Relaxed surfaces of MgCdSn2P4 (I-4)

Miller indices refer to the conventional cell with roughly a = 5.9 Å, c = 11.7 Å. A slab's termination, or an adsorbate's site, needn't be the most stable one. Unless it was free, the lattice is the bulk crystal's, which may come from another functional.

A (100) slab with H added as an adsorbate (3 Cd, 1 H, 3 Mg, 12 P and 6 Sn atoms, net moment 1 μB), relaxed in r2SCAN+rVV10 with the first 14 atoms held:
25
Lattice="5.8982 0 0 0 11.4964 0 0 0 23.1933" pbc="T T F"
P 3.905 3.401 5.926
P 2.281 1.932 5.995
Sn 3.35 11.451 7.42
Sn 0.063 2.714 7.454
Mg 3.297 5.208 7.577
Cd 5.351 9.4 7.692
P 1.329 4.463 8.842
P 4.396 7.225 8.76
P 1.602 10.124 8.826
P 4.507 1.445 9.07
Cd 2.949 3.018 10.347
Sn 0 5.937 10.347
Sn 2.949 8.586 10.347
Mg 0 11.403 10.347
P 1.428 1.402 11.724
P 4.612 4.455 11.843
P 1.501 7.212 11.907
P 4.221 10.155 11.859
Cd 0.405 9.289 12.943
Mg 2.728 5.356 13.108
Sn 0.135 2.878 13.28
Sn 2.451 11.293 13.43
P 3.628 2.146 14.355
P 2.095 3.664 14.851
H 4.046 1.853 15.677

A (100) slab with H added as an adsorbate (3 Cd, 1 H, 3 Mg, 12 P and 6 Sn atoms, net moment 1 μB), relaxed in r2SCAN+rVV10 with the first 14 atoms held:
25
Lattice="5.8982 0 0 0 11.4964 0 0 0 23.1933" pbc="T T F"
P 3.905 3.401 5.926
P 2.281 1.932 5.995
Sn 3.35 11.451 7.42
Sn 0.063 2.714 7.454
Mg 3.297 5.208 7.577
Cd 5.351 9.4 7.692
P 1.329 4.463 8.842
P 4.396 7.225 8.76
P 1.602 10.124 8.826
P 4.507 1.445 9.07
Cd 2.949 3.018 10.347
Sn 0 5.937 10.347
Sn 2.949 8.586 10.347
Mg 0 11.403 10.347
P 1.448 1.377 11.714
P 4.55 4.479 11.808
P 4.27 10.152 11.84
P 1.524 7.19 11.931
Cd 5.328 8.225 13.01
Sn 0.187 2.956 13.174
Mg 3.16 5.786 13.406
Sn 2.524 11.369 13.498
H 4.377 7.124 14.131
P 3.767 2.168 14.295
P 2.312 3.668 14.642

A (100) slab with H added as an adsorbate (3 Cd, 1 H, 3 Mg, 12 P and 6 Sn atoms, net moment 0.9 μB), relaxed in r2SCAN+rVV10 with the first 14 atoms held:
25
Lattice="5.8982 0 0 0 11.4964 0 0 0 23.1933" pbc="T T F"
P 3.905 3.401 5.926
P 2.281 1.932 5.995
Sn 3.35 11.451 7.42
Sn 0.063 2.714 7.454
Mg 3.297 5.208 7.577
Cd 5.351 9.4 7.692
P 1.329 4.463 8.842
P 4.396 7.225 8.76
P 1.602 10.124 8.826
P 4.507 1.445 9.07
Cd 2.949 3.018 10.347
Sn 0 5.937 10.347
Sn 2.949 8.586 10.347
Mg 0 11.403 10.347
P 1.426 1.48 11.712
P 4.486 4.484 11.785
P 4.318 10.096 11.848
P 1.511 7.194 11.945
Cd 0.564 9.374 12.996
Mg 2.507 5.101 13.125
Sn 0.112 3.003 13.229
Sn 2.618 11.42 13.301
P 4.229 1.687 14.64
P 3.055 3.428 15.016
H 2.031 2.909 15.849

A (100) slab with H added as an adsorbate (3 Cd, 1 H, 3 Mg, 12 P and 6 Sn atoms, net moment 1 μB), relaxed in r2SCAN+rVV10 with the first 14 atoms held:
25
Lattice="5.8982 0 0 0 11.4964 0 0 0 23.1933" pbc="T T F"
P 3.905 3.401 5.926
P 2.281 1.932 5.995
Sn 3.35 11.451 7.42
Sn 0.063 2.714 7.454
Mg 3.297 5.208 7.577
Cd 5.351 9.4 7.692
P 1.329 4.463 8.842
P 4.396 7.225 8.76
P 1.602 10.124 8.826
P 4.507 1.445 9.07
Cd 2.949 3.018 10.347
Sn 0 5.937 10.347
Sn 2.949 8.586 10.347
Mg 0 11.403 10.347
P 1.485 1.393 11.59
P 4.564 4.445 11.866
P 1.533 7.165 11.927
P 4.241 10.152 11.894
Cd 0.443 9.264 12.935
Sn 0.017 2.696 13.12
Mg 2.577 5.115 13.145
Sn 2.35 11.323 13.333
H 4.113 2.016 14.582
P 1.673 3.498 14.869
P 2.849 1.673 15.228

A (100) slab with H added as an adsorbate (3 Cd, 1 H, 3 Mg, 12 P and 6 Sn atoms, net moment 1 μB), relaxed in r2SCAN+rVV10 with the first 14 atoms held:
25
Lattice="5.8982 0 0 0 11.4964 0 0 0 23.1933" pbc="T T F"
P 3.905 3.401 5.926
P 2.281 1.932 5.995
Sn 3.35 11.451 7.42
Sn 0.063 2.714 7.454
Mg 3.297 5.208 7.577
Cd 5.351 9.4 7.692
P 1.329 4.463 8.842
P 4.396 7.225 8.76
P 1.602 10.124 8.826
P 4.507 1.445 9.07
Cd 2.949 3.018 10.347
Sn 0 5.937 10.347
Sn 2.949 8.586 10.347
Mg 0 11.403 10.347
P 1.389 1.432 11.746
P 4.586 4.464 11.824
P 1.509 7.215 11.906
P 4.265 10.131 11.859
Cd 0.363 9.208 13.011
Mg 2.713 5.341 13.133
Sn 0.064 2.903 13.321
Sn 2.852 0.222 13.391
H 1.5 10.31 13.987
P 3.793 2.279 14.825
P 2.1 3.654 14.861

A (100) slab (3 Cd, 3 Mg, 12 P and 6 Sn atoms), relaxed in r2SCAN+rVV10 with the first 14 atoms held:
24
Lattice="5.8982 0 0 0 11.4964 0 0 0 23.1933" pbc="T T F"
P 3.905 3.401 5.926
P 2.281 1.932 5.995
Sn 3.35 11.451 7.42
Sn 0.063 2.714 7.454
Mg 3.297 5.208 7.577
Cd 5.351 9.4 7.692
P 1.329 4.463 8.842
P 4.396 7.225 8.76
P 1.602 10.124 8.826
P 4.507 1.445 9.07
Cd 2.949 3.018 10.347
Sn 0 5.937 10.347
Sn 2.949 8.586 10.347
Mg 0 11.403 10.347
P 1.391 1.444 11.622
P 4.572 4.46 11.851
P 1.505 7.223 11.933
P 4.3 10.123 11.866
Cd 0.555 9.404 13.001
Mg 2.602 5.204 13.11
Sn 5.839 2.714 13.239
Sn 2.552 11.451 13.271
P 3.625 1.929 14.696
P 2 3.4 14.765

A (116) slab (6 Cd, 6 Mg, 24 P and 12 Sn atoms), relaxed in r2SCAN+rVV10 with the first 16 atoms held:
48
Lattice="8.3414 0 0 0 13.7693 0 0 0 23.5496" pbc="T T F"
Sn 0 2.4 10.672
Mg 4.171 2.4 10.672
Sn 2.085 9.284 10.672
Cd 6.256 9.284 10.672
P 4.205 4.897 11.089
P 8.307 4.879 11.097
P 2.096 11.755 11.136
P 6.246 11.817 11.108
Cd 2.085 5.494 12.413
Sn 6.256 5.494 12.413
Mg 0 12.379 12.413
Sn 4.171 12.379 12.413
P 0.034 1.107 12.83
P 4.136 1.089 12.838
P 2.075 8.027 12.849
P 6.266 7.965 12.877
P 6.18 5.913 7.344
P 4.253 12.746 7.311
Sn 1.197 3.378 7.46
P 2.102 5.647 7.546
Sn 0.878 10.38 7.533
P 8.272 12.62 7.469
Mg 3.813 10.372 7.62
Cd 6.508 3.543 7.802
Sn 4.204 6.118 8.828
Mg 8.253 6.285 8.798
Sn 6.185 12.96 8.809
Cd 2.185 13.132 8.799
P 0.021 8.788 9.334
P 6.254 1.681 9.45
P 2.078 1.885 9.36
P 4.152 8.62 9.38
Sn 2.032 1.539 14.206
Cd 6.277 1.71 14.181
Sn 0.051 8.415 14.203
Mg 4.122 8.622 14.224
P 1.916 4.015 14.609
P 0.114 10.921 14.552
P 6.118 4.307 14.72
P 4.305 11.195 14.722
Sn 3.872 5.258 15.387
Sn 6.535 12.137 15.461
Mg 8.318 5.184 15.642
Cd 2.107 12.124 15.582
P 3.085 7.405 16.347
P 7.316 0.525 16.4
P 0.898 7.382 16.417
P 1.172 0.53 16.454

A (305) slab (14 Cd, 14 Mg, 56 P and 28 Sn atoms), relaxed in r2SCAN+rVV10 with the first 42 atoms held:
112
Lattice="11.7965 0 0 -2.9491 22.6894 0 0 0 24.8399" pbc="T T F"
P 1.458 12.672 10.568
P 7.356 12.672 10.568
Sn 2.949 10.654 10.742
Sn 8.847 10.654 10.742
P 1.506 8.605 10.952
P 7.404 8.605 10.952
Sn 2.949 6.553 11.115
Sn 8.847 6.553 11.115
P 1.492 4.511 11.268
P 7.39 4.511 11.268
Mg 2.949 2.452 11.489
Mg 8.847 2.452 11.489
P 1.443 0.425 11.673
P 7.341 0.425 11.673
Cd 0 21.041 11.862
Cd 5.898 21.041 11.862
P -1.492 18.958 12.063
P 4.407 18.958 12.063
Sn 0 16.94 12.236
Sn 5.898 16.94 12.236
P -1.443 14.89 12.446
P 4.455 14.89 12.446
Sn 0 12.839 12.609
Sn 5.898 12.839 12.609
P 4.441 10.796 12.762
P 10.339 10.796 12.762
Mg 0 8.738 12.983
Mg 5.898 8.738 12.983
P 4.392 6.71 13.167
P 10.29 6.71 13.167
Cd 0 4.637 13.357
Cd 5.898 4.637 13.357
P 4.407 2.554 13.557
P 10.305 2.554 13.557
Sn 0 0.536 13.73
Sn 5.898 0.536 13.73
P 1.506 21.175 13.94
P 7.404 21.175 13.94
Sn 2.949 19.124 14.104
Sn 8.847 19.124 14.104
P 1.492 17.082 14.256
P 7.39 17.082 14.256
P 1.296 0.109 7.512
P 7.284 0.271 7.476
P 8.283 5.076 7.639
P -1.492 18.742 7.742
P 4.355 18.805 7.735
Cd 8.554 2.494 7.922
P -1.626 14.683 7.977
P 4.251 14.726 7.965
Cd 2.427 2.336 8.108
Sn -0.332 20.847 8.313
Sn 5.529 20.915 8.275
P 4.063 10.621 8.543
P 9.91 10.58 8.483
Sn -0.389 16.641 8.57
Sn 5.463 16.698 8.561
P 9.979 6.004 8.799
P 4.263 6.45 8.919
Mg -0.443 12.614 8.852
Mg 5.438 12.667 8.871
Sn 0.272 4.233 9.003
Sn 6.111 4.77 9.177
Cd -0.327 8.841 9.222
Cd 5.475 8.678 9.25
P 4.585 2.624 9.393
Sn 11.729 0.276 9.649
Sn 5.891 0.489 9.591
P 10.452 2.357 9.577
P 7.446 20.851 9.797
P 1.601 21.021 9.798
Mg 8.899 18.787 9.94
Mg 2.978 18.886 9.948
P 7.351 16.811 10.174
P 1.481 16.851 10.189
Cd 3.011 14.731 10.282
Cd 8.914 14.715 10.286
Mg 8.891 15.041 14.574
Mg 3.001 15.054 14.585
P 7.384 12.94 14.662
P 1.468 12.988 14.673
Cd 8.883 10.865 14.895
Cd 3.018 10.96 14.913
P 7.44 8.735 15.037
P 1.513 8.884 15.029
Sn 8.833 6.609 15.25
Sn 2.911 6.799 15.204
P 1.592 4.736 15.351
P 7.576 4.461 15.524
Mg 5.498 21.132 15.648
Sn 9.088 2.292 15.67
Mg -0.47 21.261 15.676
Sn 3.221 2.843 15.826
P 7.226 0.634 15.918
Cd 5.412 17.135 15.918
Cd -0.479 17.186 15.926
P 1.179 1.078 16
Sn -0.433 13.082 16.277
Sn 5.498 13.075 16.28
P 4.07 19.22 16.302
P -1.827 19.296 16.305
Sn -0.364 8.864 16.613
Sn 5.57 8.896 16.612
Mg 5.409 4.712 16.729
P 4.257 15.034 16.838
P -1.652 15.064 16.829
Mg -0.265 4.547 16.942
P 11.262 1.941 17.216
P 4.41 10.997 17.19
P 10.269 10.981 17.169
P 10.245 6.798 17.343
P 4.279 6.91 17.34

A (103) slab (4 Cd, 4 Mg, 16 P and 8 Sn atoms), relaxed in r2SCAN+rVV10 with the first 12 atoms held:
32
Lattice="5.8982 0 0 -2.9491 10.5507 0 0 0 26.8095" pbc="T T F"
P 4.407 5.116 11.188
Cd 0 7.171 11.586
P -1.506 9.213 11.992
Mg 2.949 0.659 12.389
P 1.492 2.696 12.761
Sn 2.949 4.698 13.193
P 1.506 6.711 13.617
Sn 2.949 8.736 13.996
P 4.407 0.17 14.401
Cd 0 2.225 14.799
P 4.392 4.267 15.205
Mg 0 6.263 15.603
P -0.638 5.14 7.531
P -1.607 9.626 7.737
Sn -0.23 7.513 8.194
P 0.973 3.948 8.422
Cd 2.92 0.731 8.634
Mg 3.072 5.295 9.05
P 1.752 7.461 9.64
Sn 2.989 9.605 9.966
P 4.56 1.148 10.394
Sn 0.116 3.283 10.724
P -1.438 8.324 15.963
Sn 0.03 10.341 16.515
P 1.503 1.822 16.834
Sn 2.992 3.851 17.254
P 1.413 5.768 17.632
Cd 2.554 8.055 17.673
Mg 5.487 1.402 18.482
P 1.165 9.878 18.651
P 4.299 3.477 19.354
Sn 0.496 4.772 19.85
